Relaxed point defects in SbAs2P2In5 (C2)

Each is one defect in a periodic cell, named by the atoms that it adds and removes. Nearby atoms may have rearranged, and its site needn't be the most stable one. Unless it was free, the lattice is the bulk crystal's, which may come from another functional.

One interstitial Sb atom (As10In25P10Sb6, charge +1), relaxed in r2SCAN+rVV10:
51
Lattice="-6.7817 0 6.8025 -6.7966 0 -6.8172 -6.7892 -15.23 -0.0074" pbc="T T T"
As -9.531 -9.159 -5.46
As -9.474 -3.174 -5.475
In -7.429 -1.761 -4.637
P -12.251 -12.073 -3.899
In -10.172 -4.738 -3.458
In -10.18 -10.654 -3.4
P -14.851 -15.228 -2.908
P -8.15 -6.143 -2.813
In -12.954 -7.67 -2.277
In -12.836 -13.87 -2.163
In -6.193 -4.626 -2.136
As -10.881 -9.053 -1.47
As -3.981 -0.064 -1.45
As -10.85 -3.18 -1.432
In -9.436 -1 -0.996
In -8.858 -13.603 -0.869
In -15.628 -10.534 -0.791
In -8.892 -7.49 -0.794
Sb -7.1 -2.874 -0.157
Sb -13.551 -12.199 -0.068
Sb -6.749 -9.132 -0.087
Sb -13.534 -6.158 -0.034
Sb -13.571 -0.022 -0.002
In -4.656 -1.727 0.485
In -11.5 -10.464 0.645
In -4.66 -7.494 0.691
In -11.417 -4.535 0.746
In -18.278 -13.463 0.992
As -9.421 -12.006 1.147
As -16.381 -15.205 1.413
As -9.472 -6.151 1.376
In -7.413 -4.643 1.987
In -14.402 -13.676 2.099
In -7.415 -10.634 2.129
In -14.237 -7.754 2.135
P -12.194 -9.178 2.713
P -5.422 -6.095 2.668
P -12.171 -3.138 2.73
Sb -5.42 -0.054 2.665
In -9.84 -13.617 3.083
In -10.218 -7.688 3.368
In -10.186 -1.657 3.353
P -14.975 -12.131 3.993
P -8.203 -9.12 4.013
P -8.286 -3.237 3.958
In -12.888 -10.781 4.568
In -6.266 -1.982 4.694
P -11.687 -14.567 5.083
As -10.854 -12.274 5.35
As -10.908 -6.101 5.354
In -8.885 -4.603 6.011

One interstitial Sb atom (As10In25P10Sb6, charge +3), relaxed in r2SCAN+rVV10:
51
Lattice="-6.7817 0 6.8025 -6.7966 0 -6.8172 -6.7892 -15.23 -0.0074" pbc="T T T"
As -9.536 -9.065 -5.42
As -9.474 -2.981 -5.448
In -7.578 -1.298 -4.39
P -12.202 -12.121 -4.058
P -12.173 -6.038 -4.059
In -10.186 -10.67 -3.419
In -10.201 -4.598 -3.414
P -8.168 -12.117 -2.778
P -8.209 -6.033 -2.79
P -15.038 -15.021 -2.575
In -12.885 -7.692 -2.256
In -6.212 -4.579 -2.272
In -12.893 -13.653 -2.158
As -10.877 -15.17 -1.476
As -4.269 -6.175 -1.502
As -10.832 -9.073 -1.418
As -10.901 -2.974 -1.362
In -8.979 -13.485 -0.804
In -8.841 -7.493 -0.824
In -15.696 -10.464 -0.747
In -8.913 -1.316 -0.639
Sb -6.803 -15.103 -0.003
Sb -13.573 -12.067 -0.009
Sb -6.781 -9.13 -0.009
Sb -13.577 -6.098 -0.024
Sb -13.505 -2.996 0.031
Sb -6.787 -3.007 -0.023
In -4.66 -1.334 0.642
In -11.456 -10.451 0.725
In -18.207 -13.482 0.752
In -4.72 -7.467 0.769
In -11.15 -4.712 0.823
As -16.292 -15.14 1.443
As -9.512 -12.104 1.362
As -9.24 -6.227 1.472
In -14.254 -13.656 2.13
In -7.447 -10.711 2.165
In -14.268 -7.684 2.211
In -7.357 -4.557 2.24
P -12.132 -15.045 2.558
P -12.225 -2.998 2.607
P -12.217 -9.103 2.739
In -10.189 -13.599 3.386
In -10.165 -7.771 3.401
In -10.177 -1.53 3.378
P -8.137 -9.129 4.053
P -8.144 -2.985 4.144
In -6.061 -1.29 4.4
In -12.913 -10.698 4.611
As -10.857 -12.093 5.407
In -9.153 -4.626 5.964

One interstitial Sb atom (As10In25P10Sb6, charge -1), loosely relaxed in r2SCAN+rVV10:
51
Lattice="-6.7817 0 6.8025 -6.7966 0 -6.8172 -6.7892 -15.23 -0.0074" pbc="T T T"
As -9.557 -9.187 -5.466
As -9.542 -3.08 -5.411
In -7.413 -1.66 -4.714
P -12.242 -12.21 -4.033
P -5.485 -3.162 -3.919
In -10.228 -10.743 -3.452
In -10.303 -4.768 -3.517
P -8.203 -0.077 -2.886
P -8.263 -6.182 -2.814
P -8.228 -12.138 -2.721
In -13.018 -13.855 -2.199
In -12.956 -7.728 -2.203
In -6.258 -4.787 -2.161
As -10.847 -9.109 -1.467
As -10.79 -3.205 -1.512
As -4.165 -0.002 -1.325
In -9.018 -13.573 -0.756
In -15.68 -10.597 -0.8
In -8.814 -1.501 -0.832
In -8.94 -7.464 -0.744
Sb -6.88 -15.173 -0.073
Sb -13.484 -12.137 -0.014
Sb -6.859 -9.175 -0.042
Sb -13.566 -6.119 -0.007
Sb -6.748 -3.113 0.039
As -15.756 -14.236 0.438
In -18.319 -13.436 0.668
In -11.416 -10.465 0.686
In -4.723 -7.574 0.684
In -11.486 -4.38 0.771
In -4.687 -1.406 0.816
Sb -10.668 -1.027 1.277
As -9.554 -12.181 1.411
As -9.577 -6.093 1.41
In -14.285 -7.741 2.118
In -7.468 -10.775 2.162
In -7.509 -4.69 2.199
In -14.134 -13.72 2.319
P -12.227 -9.116 2.689
P -5.498 -6.207 2.674
P -5.412 -0.051 2.837
In -10.199 -13.8 3.406
In -10.206 -7.716 3.394
In -10.108 -1.799 3.766
P -8.189 -9.163 4.019
P -8.048 -3.174 4.182
In -12.968 -10.685 4.528
In -6.037 -1.679 4.718
As -10.932 -12.092 5.276
As -10.892 -6.134 5.38
In -8.93 -4.54 6.126

One interstitial Sb atom (As10In25P10Sb6, charge -3), relaxed in r2SCAN+rVV10:
51
Lattice="-6.7817 0 6.8025 -6.7966 0 -6.8172 -6.7892 -15.23 -0.0074" pbc="T T T"
As -9.491 -3.111 -5.416
In -7.294 -1.888 -4.461
P -12.289 -12.239 -4.21
P -12.275 -6.16 -4.065
In -10.235 -10.848 -3.571
P -5.368 -3.458 -3.625
In -10.295 -4.664 -3.417
P -8.367 -6.276 -2.813
P -8.189 -0.138 -2.758
In -12.965 -13.908 -2.384
In -12.95 -7.749 -2.175
In -6.386 -4.965 -2.023
As -10.846 -15.073 -1.487
As -10.848 -9.208 -1.536
As -4.112 -6.151 -1.345
As -10.748 -3.114 -1.344
In -8.979 -13.249 -0.97
In -8.976 -7.569 -0.756
In -15.697 -10.713 -0.737
In -8.929 -1.2 -0.489
Sb -0.731 -0.166 -0.236
Sb -13.417 -12.192 -0.146
Sb -13.618 -6.057 -0.068
Sb -6.779 -9.117 -0.005
Sb -6.788 -3.014 -0.023
In -18.779 -13.752 0.501
In -4.539 -1.394 0.626
In -11.45 -10.46 0.675
In -4.637 -7.527 0.792
In -11.535 -4.419 0.916
As -16.304 -9.212 1.333
Sb -11.56 -1.146 1.329
As -15.87 -14.541 1.37
As -9.514 -12.114 1.363
As -9.527 -6.115 1.372
In -14.269 -7.718 2.086
In -7.463 -4.648 2.122
In -13.705 -13.652 2.237
In -7.469 -10.704 2.188
P -12.172 -9.066 2.687
P -5.178 -0.132 2.77
In -10.045 -13.83 3.32
In -9.679 -1.132 3.321
In -10.157 -7.654 3.418
P -14.827 -11.979 3.872
P -8.101 -3.044 3.994
P -8.214 -9.191 4.093
In -12.811 -10.636 4.588
In -6.036 -1.651 4.706
As -10.894 -12.283 5.327
In -8.983 -4.4 5.968

One interstitial Sb atom (As10In25P10Sb6, charge +2, atomic moments summing to 0.5 μB), loosely relaxed in r2SCAN+rVV10:
51
Lattice="-6.7817 0 6.8025 -6.7966 0 -6.8172 -6.7892 -15.23 -0.0074" pbc="T T T"
As -9.55 -9.143 -5.477
As -9.454 -3.141 -5.456
In -7.386 -1.735 -4.669
P -12.283 -12.058 -3.916
In -10.193 -4.729 -3.458
In -10.233 -10.607 -3.418
P -8.06 -0.006 -2.911
P -8.25 -12.085 -2.835
P -8.168 -6.13 -2.817
In -12.981 -7.671 -2.26
In -12.841 -13.856 -2.184
In -6.192 -4.635 -2.175
P -18.301 -14.666 -1.669
As -10.903 -9.041 -1.461
As -3.981 -0.04 -1.464
As -10.824 -3.167 -1.417
In -8.878 -13.559 -0.903
In -9.157 -1.189 -0.922
In -15.628 -10.552 -0.772
In -8.895 -7.494 -0.805
Sb -13.558 -12.227 -0.066
Sb -6.76 -9.142 -0.098
Sb -6.975 -2.93 -0.096
Sb -13.569 -6.136 -0.034
In -4.59 -1.642 0.526
In -11.536 -10.451 0.642
In -4.683 -7.487 0.68
In -11.429 -4.545 0.738
In -18.267 -13.447 1.003
As -9.448 -11.996 1.129
As -16.381 -15.224 1.377
As -9.488 -6.166 1.368
In -7.442 -4.686 2.031
In -14.445 -13.659 2.115
In -7.45 -10.62 2.12
In -14.247 -7.742 2.133
P -12.21 -9.17 2.713
P -5.433 -6.109 2.678
P -12.158 -3.127 2.719
Sb -5.458 -0.021 2.756
In -9.811 -13.609 3.058
In -10.183 -1.646 3.347
In -10.229 -7.69 3.374
P -8.23 -9.134 4.023
P -8.302 -3.24 3.966
In -12.928 -10.783 4.546
In -6.265 -2.034 4.697
As -10.893 -12.318 5.312
As -10.924 -6.098 5.346
In -8.927 -4.582 6.026
Sb -13.551 -15.214 6.728

One interstitial Sb atom (As10In25P10Sb6, charge -2, atomic moments summing to 0.5 μB), loosely relaxed in r2SCAN+rVV10:
51
Lattice="-6.7817 0 6.8025 -6.7966 0 -6.8172 -6.7892 -15.23 -0.0074" pbc="T T T"
In -12.485 -13.412 -6.264
As -9.522 -9.182 -5.41
As -9.564 -3.171 -5.362
In -7.354 -1.792 -4.66
P -12.278 -12.115 -4.032
P -5.408 -3.247 -3.894
In -10.18 -10.815 -3.451
In -10.275 -4.788 -3.415
P -8.085 -0.043 -2.975
P -8.231 -6.219 -2.788
In -12.929 -13.809 -2.226
In -12.933 -7.725 -2.151
In -6.225 -4.832 -2.122
As -10.837 -9.163 -1.476
As -17.677 -12.267 -1.385
As -10.598 -3.135 -1.397
As -10.775 -15.011 -1.338
In -8.891 -7.573 -0.758
In -8.641 -1.286 -0.81
In -15.684 -10.652 -0.71
In -8.531 -13.37 -0.549
Sb -0.98 -0.832 -0.397
Sb -13.5 -12.208 0.042
Sb -6.774 -9.21 -0.029
Sb -13.586 -6.029 -0.037
Sb -6.696 -3.082 0.009
As -15.845 -14.305 0.535
In -11.47 -10.477 0.688
In -4.563 -1.375 0.706
In -4.687 -7.55 0.754
In -11.436 -4.418 0.768
Sb -11.144 -0.6 1.095
As -9.549 -6.172 1.364
As -9.535 -12.086 1.495
In -14.25 -7.707 2.102
In -7.529 -4.703 2.13
In -14.085 -13.872 2.344
In -7.479 -10.646 2.283
P -12.191 -9.09 2.698
P -5.507 -6.185 2.739
P -5.282 -0.098 2.815
In -10.127 -13.801 3.42
In -10.189 -7.681 3.425
In -10.266 -1.55 3.567
P -8.15 -3.041 3.948
P -14.894 -12.15 4.062
P -8.215 -9.119 4.156
In -12.811 -10.745 4.528
In -5.893 -1.78 4.641
As -10.846 -6.125 5.434
In -8.927 -4.384 5.996

One interstitial In atom (As10In26P10Sb5, charge +3), relaxed in r2SCAN+rVV10:
51
Lattice="-6.7817 0 6.8025 -6.7966 0 -6.8172 -6.7892 -15.23 -0.0074" pbc="T T T"
As -9.531 -9.118 -5.421
In -7.581 -1.646 -4.567
P -12.209 -12.164 -4.053
P -12.222 -6.126 -4.059
P -5.387 -3.032 -4.04
In -10.162 -4.779 -3.514
In -10.198 -10.701 -3.448
P -14.935 -15.169 -2.811
P -8.159 -6.133 -2.776
In -12.896 -13.761 -2.209
In -12.908 -7.741 -2.198
In -6.12 -4.766 -2.139
As -10.847 -15.181 -1.381
As -10.851 -9.154 -1.425
As -10.808 -3.053 -1.436
In -9.072 -13.358 -0.786
In -15.699 -10.497 -0.753
In -8.899 -7.536 -0.776
In -8.723 -1.374 -0.832
Sb -6.916 -15.189 -0.036
Sb -13.597 -12.176 -0.04
Sb -6.776 -9.141 -0.002
Sb -13.63 -6.138 -0.035
Sb -6.729 -3.075 -0.015
In -18.293 -13.427 0.688
In -11.493 -10.512 0.731
In -4.675 -7.481 0.725
In -11.529 -1.555 0.675
In -4.674 -1.369 0.748
In -11.448 -4.683 0.753
As -16.296 -15.17 1.356
As -9.528 -12.133 1.444
As -9.449 -6.172 1.405
As -2.776 -3.065 1.404
In -7.438 -4.692 2.148
In -14.128 -13.706 2.199
In -7.439 -10.72 2.179
In -14.232 -7.741 2.164
P -12.177 -15.226 2.747
P -12.195 -9.142 2.747
In -10.183 -13.761 3.398
In -10.162 -7.744 3.398
In -10.08 -1.568 3.536
P -14.948 -12.145 4.013
P -8.149 -9.156 4.049
P -8.139 -3.105 4.024
In -6.152 -1.624 4.53
In -12.901 -10.714 4.619
As -10.833 -12.144 5.348
As -10.798 -6.112 5.372
In -8.894 -4.442 6.057

One interstitial In atom (As10In26P10Sb5, charge +1), relaxed in r2SCAN+rVV10:
51
Lattice="-6.7817 0 6.8025 -6.7966 0 -6.8172 -6.7892 -15.23 -0.0074" pbc="T T T"
As -9.541 -9.134 -5.413
As -9.508 -3.03 -5.432
In -7.512 -1.424 -4.455
P -12.202 -12.178 -4.052
P -12.176 -6.103 -4.039
In -10.187 -10.733 -3.418
In -10.193 -4.623 -3.415
P -8.2 -6.094 -2.796
P -15.001 -15.109 -2.627
In -12.88 -13.744 -2.162
In -12.891 -7.749 -2.217
In -6.193 -4.636 -2.224
As -10.837 -15.222 -1.461
As -4.239 -6.224 -1.473
As -10.821 -9.137 -1.417
As -10.861 -3.03 -1.399
In -8.934 -13.533 -0.784
In -15.683 -10.506 -0.759
In -8.856 -7.514 -0.801
In -8.908 -1.392 -0.696
Sb -6.791 -15.139 -0.009
Sb -13.576 -12.14 -0.016
Sb -6.79 -9.178 -0.011
Sb -13.583 -6.178 -0.02
In -13.576 -3.041 -0.022
Sb -6.781 -3.045 -0.004
In -18.222 -13.533 0.739
In -11.467 -10.506 0.73
In -4.654 -1.386 0.674
In -4.717 -7.518 0.778
In -11.259 -4.65 0.811
As -16.317 -15.222 1.415
As -9.527 -12.16 1.372
As -9.334 -6.218 1.449
In -14.273 -13.75 2.127
In -7.454 -10.773 2.159
In -14.258 -7.741 2.187
In -7.379 -4.635 2.217
P -12.15 -15.111 2.595
P -12.209 -9.16 2.749
P -12.2 -3.057 2.711
In -10.178 -13.693 3.392
In -10.166 -7.788 3.394
In -10.177 -1.622 3.386
P -14.949 -12.174 4.012
P -8.138 -9.175 4.033
P -8.158 -3.051 4.076
In -6.06 -1.418 4.441
In -12.905 -10.76 4.612
As -10.836 -12.146 5.401
In -9.11 -4.641 5.982

Sb in place of one In atom (As10In24P10Sb6, charge +1, atomic moments summing to 0.6 μB), relaxed in r2SCAN+rVV10:
50
Lattice="-6.7817 0 6.8025 -6.7966 0 -6.8172 -6.7892 -15.23 -0.0074" pbc="T T T"
Sb -6.806 -0.011 -6.803
As -9.54 -9.131 -5.423
As -9.518 -3.038 -5.416
In -7.444 -1.65 -4.595
P -12.207 -6.095 -4.072
P -12.253 -12.194 -4.005
P -5.411 -3.081 -4.043
In -10.187 -10.727 -3.431
In -10.185 -4.659 -3.432
P -8.174 -6.103 -2.779
P -8.168 -0.012 -2.776
In -12.903 -7.7 -2.208
In -6.131 -4.685 -2.178
In -12.915 -13.846 -2.145
As -10.805 -15.225 -1.406
As -10.843 -9.135 -1.435
As -10.842 -3.069 -1.424
In -8.893 -13.515 -0.766
In -15.675 -10.495 -0.77
In -8.898 -7.48 -0.759
In -8.891 -1.439 -0.797
Sb -13.591 -12.183 -0.021
Sb -6.78 -9.139 -0.018
Sb -13.576 -6.107 -0.021
Sb -6.774 -3.058 -0.002
Sb -18.185 -13.543 0.727
In -11.484 -10.508 0.716
In -4.677 -7.467 0.728
In -11.469 -4.453 0.733
In -4.668 -1.397 0.737
As -9.54 -12.163 1.382
As -9.518 -6.09 1.393
As -9.478 -0.112 1.426
In -14.24 -13.794 2.152
In -7.488 -10.727 2.155
In -14.249 -7.7 2.158
In -7.456 -4.664 2.179
P -12.2 -9.119 2.725
P -5.418 -0.01 2.742
In -10.171 -13.816 3.331
In -10.18 -7.683 3.388
In -10.188 -1.664 3.458
P -14.957 -12.184 3.998
P -8.156 -9.128 4.028
P -8.134 -3.054 4.06
In -12.946 -10.707 4.569
In -6.078 -1.624 4.605
As -10.827 -12.115 5.247
As -10.827 -6.084 5.384
In -8.88 -4.446 6.064

In in place of one P atom (As10In26P9Sb5, charge -2), loosely relaxed in r2SCAN+rVV10:
50
Lattice="-6.7817 0 6.8025 -6.7966 0 -6.8172 -6.7892 -15.23 -0.0074" pbc="T T T"
As -9.542 -9.094 -5.394
As -9.495 -3.084 -5.423
In -7.459 -1.602 -4.609
P -12.215 -12.177 -4.081
P -12.209 -6.073 -4.059
P -5.421 -3.076 -4.045
In -10.238 -10.692 -3.404
In -10.182 -4.628 -3.404
P -8.238 -12.105 -2.778
P -8.183 -6.12 -2.778
P -14.849 -15.22 -2.735
In -12.828 -13.79 -2.17
In -12.914 -7.672 -2.193
In -6.163 -4.668 -2.177
As -3.971 -0.004 -1.501
As -17.577 -12.108 -1.411
As -10.877 -9.112 -1.4
As -10.818 -3.104 -1.35
In -8.87 -13.555 -0.768
In -15.684 -10.435 -0.759
In -8.898 -7.497 -0.756
In -8.89 -1.379 -0.763
Sb -13.633 -12.149 -0.044
Sb -6.767 -9.142 -0.039
Sb -13.563 -6.109 0.003
Sb -6.758 -3.044 -0.024
In -18.339 -13.56 0.661
In -11.478 -10.571 0.728
In -4.596 -1.366 0.674
In -4.696 -7.466 0.751
In -11.432 -4.475 0.773
As -16.41 -15.203 1.318
As -9.471 -12.145 1.389
As -9.497 -6.129 1.411
In -14.376 -13.746 2.156
In -7.438 -10.715 2.156
In -14.236 -7.718 2.176
In -7.455 -4.636 2.155
P -12.199 -9.16 2.738
In -12.224 -15.195 2.792
In -10.161 -1.607 3.321
In -10.064 -13.758 3.434
In -10.193 -7.707 3.395
P -8.151 -9.101 4.018
P -8.24 -3.148 4.071
In -12.896 -10.791 4.591
In -6.152 -1.768 4.634
As -10.878 -6.12 5.387
In -8.922 -4.511 6.083
Sb -6.816 -0.061 6.791

In in place of one P atom (As10In26P9Sb5, charge -1, atomic moments summing to 0.6 μB), loosely relaxed in r2SCAN+rVV10:
50
Lattice="-6.7817 0 6.8025 -6.7966 0 -6.8172 -6.7892 -15.23 -0.0074" pbc="T T T"
As -9.522 -9.085 -5.391
As -9.451 -3.12 -5.443
In -7.451 -1.596 -4.642
P -12.203 -12.185 -4.062
P -12.208 -6.08 -4.072
P -5.431 -3.075 -4.07
In -10.243 -10.673 -3.407
In -10.174 -4.65 -3.428
P -14.844 -15.206 -2.766
P -8.187 -6.13 -2.77
P -8.251 -12.08 -2.732
In -12.825 -13.792 -2.152
In -12.907 -7.672 -2.198
In -6.163 -4.675 -2.207
As -17.562 -12.091 -1.398
As -10.889 -9.124 -1.393
As -10.816 -3.048 -1.431
As -3.993 -0.027 -1.426
In -8.905 -7.517 -0.755
In -8.876 -1.35 -0.776
In -8.895 -13.549 -0.745
In -15.65 -10.448 -0.732
Sb -6.781 -3.058 -0.052
Sb -13.615 -12.203 0.019
Sb -6.761 -9.135 -0.022
Sb -13.55 -6.106 -0.007
In -18.316 -13.535 0.668
In -11.479 -10.57 0.743
In -4.679 -7.466 0.739
In -11.443 -4.429 0.718
In -4.594 -1.474 0.729
As -16.429 -15.222 1.34
As -9.455 -12.118 1.398
As -9.53 -6.121 1.382
In -7.461 -4.675 2.11
In -14.458 -13.747 2.247
In -7.414 -10.708 2.172
In -14.219 -7.707 2.18
P -12.196 -9.158 2.748
In -12.207 -15.139 2.784
In -10.035 -13.705 3.436
In -10.184 -7.708 3.386
In -10.202 -1.606 3.356
P -8.14 -9.107 4.036
P -8.269 -3.17 4.014
In -12.887 -10.777 4.608
In -6.236 -1.802 4.631
As -10.88 -6.117 5.37
In -8.906 -4.533 6.049
Sb -6.796 -0.027 6.752

In in place of one As atom (As9In26P10Sb5, charge -2), loosely relaxed in r2SCAN+rVV10:
50
Lattice="-6.7817 0 6.8025 -6.7966 0 -6.8172 -6.7892 -15.23 -0.0074" pbc="T T T"
As -9.532 -9.15 -5.421
As -9.54 -3.049 -5.413
In -7.424 -1.625 -4.716
P -12.271 -12.128 -4.063
P -12.227 -6.12 -4.084
P -5.471 -3.137 -4.016
In -10.194 -10.769 -3.431
In -10.215 -4.672 -3.436
P -8.084 -0.02 -2.857
P -8.2 -6.128 -2.777
In -12.876 -13.796 -2.205
In -12.914 -7.709 -2.202
In -6.159 -4.71 -2.153
As -10.83 -3.081 -1.46
As -10.834 -9.126 -1.445
As -4.064 -0.039 -1.391
In -8.922 -13.582 -0.794
In -15.676 -10.554 -0.766
In -8.913 -1.343 -0.829
In -8.908 -7.479 -0.746
Sb -13.558 -12.2 0.002
Sb -6.797 -9.133 -0.002
Sb -13.554 -6.113 -0.006
Sb -6.798 -3.044 -0.031
In -18.243 -13.493 0.72
In -11.477 -10.519 0.699
In -4.679 -7.498 0.733
In -11.462 -4.407 0.727
In -4.7 -1.365 0.778
As -9.533 -12.173 1.373
As -9.521 -6.075 1.397
In -9.531 -0.001 1.413
In -14.18 -13.841 2.23
In -7.502 -10.72 2.192
In -14.254 -7.714 2.157
In -7.45 -4.63 2.167
P -12.196 -9.114 2.715
P -12.092 -15.221 2.82
In -10.089 -13.777 3.416
In -10.188 -7.67 3.394
In -10.206 -1.676 3.39
P -14.923 -12.14 4.039
P -8.185 -9.112 4.052
P -8.149 -3.1 4.087
In -12.908 -10.697 4.59
In -6.11 -1.622 4.632
As -10.863 -12.122 5.339
As -10.833 -6.099 5.398
In -8.875 -4.461 6.085
Sb -13.569 -15.186 6.751

In in place of one As atom (As9In26P10Sb5, charge -1, atomic moments summing to 0.5 μB), relaxed in r2SCAN+rVV10:
50
Lattice="-6.7817 0 6.8025 -6.7966 0 -6.8172 -6.7892 -15.23 -0.0074" pbc="T T T"
As -9.533 -9.163 -5.417
As -9.535 -3.039 -5.415
In -7.418 -1.629 -4.704
P -12.267 -12.144 -4.054
P -12.216 -6.127 -4.097
P -5.424 -3.094 -4.02
In -10.203 -4.691 -3.459
In -10.217 -10.747 -3.411
P -8.119 -0.029 -2.854
P -8.189 -6.127 -2.777
P -8.162 -12.105 -2.706
In -12.879 -13.833 -2.216
In -12.917 -7.693 -2.204
In -6.151 -4.691 -2.167
As -10.848 -3.125 -1.476
As -10.859 -9.128 -1.425
As -4.027 -0.029 -1.401
In -8.964 -1.399 -0.866
In -15.66 -10.536 -0.773
In -8.879 -13.591 -0.748
In -8.919 -7.477 -0.746
Sb -20.289 -15.195 -0.04
Sb -13.582 -12.24 -0.007
Sb -6.809 -9.131 0.009
Sb -13.565 -6.115 0.001
Sb -6.806 -3.03 -0.035
In -18.212 -13.392 0.676
In -11.491 -10.536 0.713
In -4.675 -7.509 0.724
In -11.469 -4.42 0.736
In -4.698 -1.369 0.757
As -9.54 -12.18 1.383
As -9.52 -6.072 1.396
In -9.556 -0.007 1.372
In -7.505 -10.726 2.195
In -14.261 -7.718 2.158
In -7.436 -4.646 2.151
In -14.217 -13.747 2.301
P -12.202 -9.113 2.71
P -5.375 0 2.798
In -10.13 -13.793 3.393
In -10.187 -7.672 3.387
In -10.113 -1.695 3.43
P -8.176 -9.107 4.047
P -8.113 -3.136 4.1
In -12.908 -10.663 4.596
In -6.101 -1.635 4.634
As -10.85 -12.092 5.295
As -10.845 -6.102 5.393
In -8.889 -4.479 6.096

In in place of one Sb atom (As10In26P10Sb4, charge -2), relaxed in r2SCAN+rVV10:
50
Lattice="-6.7817 0 6.8025 -6.7966 0 -6.8172 -6.7892 -15.23 -0.0074" pbc="T T T"
In -6.79 -0.017 -6.803
As -9.53 -9.132 -5.426
As -9.532 -3.06 -5.392
In -7.427 -1.572 -4.705
P -12.189 -12.175 -4.068
P -12.212 -6.106 -4.065
P -5.423 -3.083 -4.028
In -10.186 -10.74 -3.422
In -10.188 -4.652 -3.408
P -8.162 -6.108 -2.771
P -8.2 -0.038 -2.761
In -12.941 -13.823 -2.242
In -12.909 -7.7 -2.194
In -6.11 -4.676 -2.172
As -10.851 -15.195 -1.467
As -10.843 -9.13 -1.422
As -10.85 -3.044 -1.441
In -8.795 -13.632 -0.766
In -15.667 -10.519 -0.782
In -8.895 -7.489 -0.754
In -8.928 -1.37 -0.719
Sb -13.57 -12.199 -0.034
Sb -6.784 -9.156 -0.015
Sb -13.577 -6.085 -0.017
Sb -6.787 -3.039 -0.014
In -18.331 -13.623 0.686
In -11.472 -10.528 0.739
In -4.679 -7.486 0.736
In -11.463 -4.404 0.726
In -4.641 -1.375 0.692
As -16.295 -15.194 1.423
As -9.533 -12.173 1.357
As -9.531 -6.093 1.385
In -14.198 -13.814 2.176
In -7.457 -10.783 2.167
In -14.248 -7.701 2.161
In -7.458 -4.66 2.158
P -12.209 -9.131 2.746
P -5.368 -0.03 2.726
In -10.167 -13.775 3.372
In -10.179 -7.694 3.387
In -10.18 -1.612 3.386
P -14.949 -12.164 4.003
P -8.146 -9.132 4.015
P -8.149 -3.066 4.012
In -12.886 -10.777 4.602
In -6.146 -1.538 4.683
As -10.799 -12.165 5.385
As -10.813 -6.098 5.397
In -8.887 -4.4 6.053

In in place of one Sb atom (As10In26P10Sb4, charge -1, atomic moments summing to 0.6 μB), relaxed in r2SCAN+rVV10:
50
Lattice="-6.7817 0 6.8025 -6.7966 0 -6.8172 -6.7892 -15.23 -0.0074" pbc="T T T"
As -9.526 -9.128 -5.433
As -9.506 -3.023 -5.401
In -7.355 -1.609 -4.664
P -12.202 -6.106 -4.064
P -12.208 -12.138 -4.016
P -5.393 -3.12 -4.014
In -10.186 -10.7 -3.422
In -10.184 -4.634 -3.417
P -8.172 -6.11 -2.777
P -8.156 -0.035 -2.77
In -12.897 -13.823 -2.203
In -12.917 -7.695 -2.192
In -6.123 -4.697 -2.159
As -10.775 -15.197 -1.439
As -10.854 -9.127 -1.414
As -10.864 -3.022 -1.444
In -8.754 -13.537 -0.813
In -15.681 -10.533 -0.774
In -8.894 -7.498 -0.764
In -8.921 -1.375 -0.741
Sb -13.571 -12.198 -0.031
Sb -6.785 -9.165 -0.014
Sb -13.576 -6.076 -0.019
Sb -6.784 -3.035 -0.014
In -13.572 -0.043 -0.014
In -11.463 -10.537 0.735
In -4.684 -7.492 0.739
In -11.45 -4.416 0.714
In -4.646 -1.37 0.705
In -18.362 -13.535 0.76
As -16.362 -15.207 1.393
As -9.524 -12.204 1.37
As -9.523 -6.102 1.372
In -14.241 -13.816 2.147
In -7.449 -4.684 2.14
In -7.48 -10.762 2.18
In -14.239 -7.7 2.153
P -12.192 -9.128 2.737
P -5.41 -0.031 2.735
In -10.171 -13.815 3.377
In -10.179 -7.68 3.388
In -10.18 -1.621 3.389
P -14.939 -12.131 3.958
P -8.164 -9.131 4.032
P -8.175 -3.104 3.991
In -12.871 -10.757 4.591
In -6.207 -1.593 4.642
As -10.824 -12.204 5.387
As -10.823 -6.103 5.406
In -8.899 -4.411 6.059
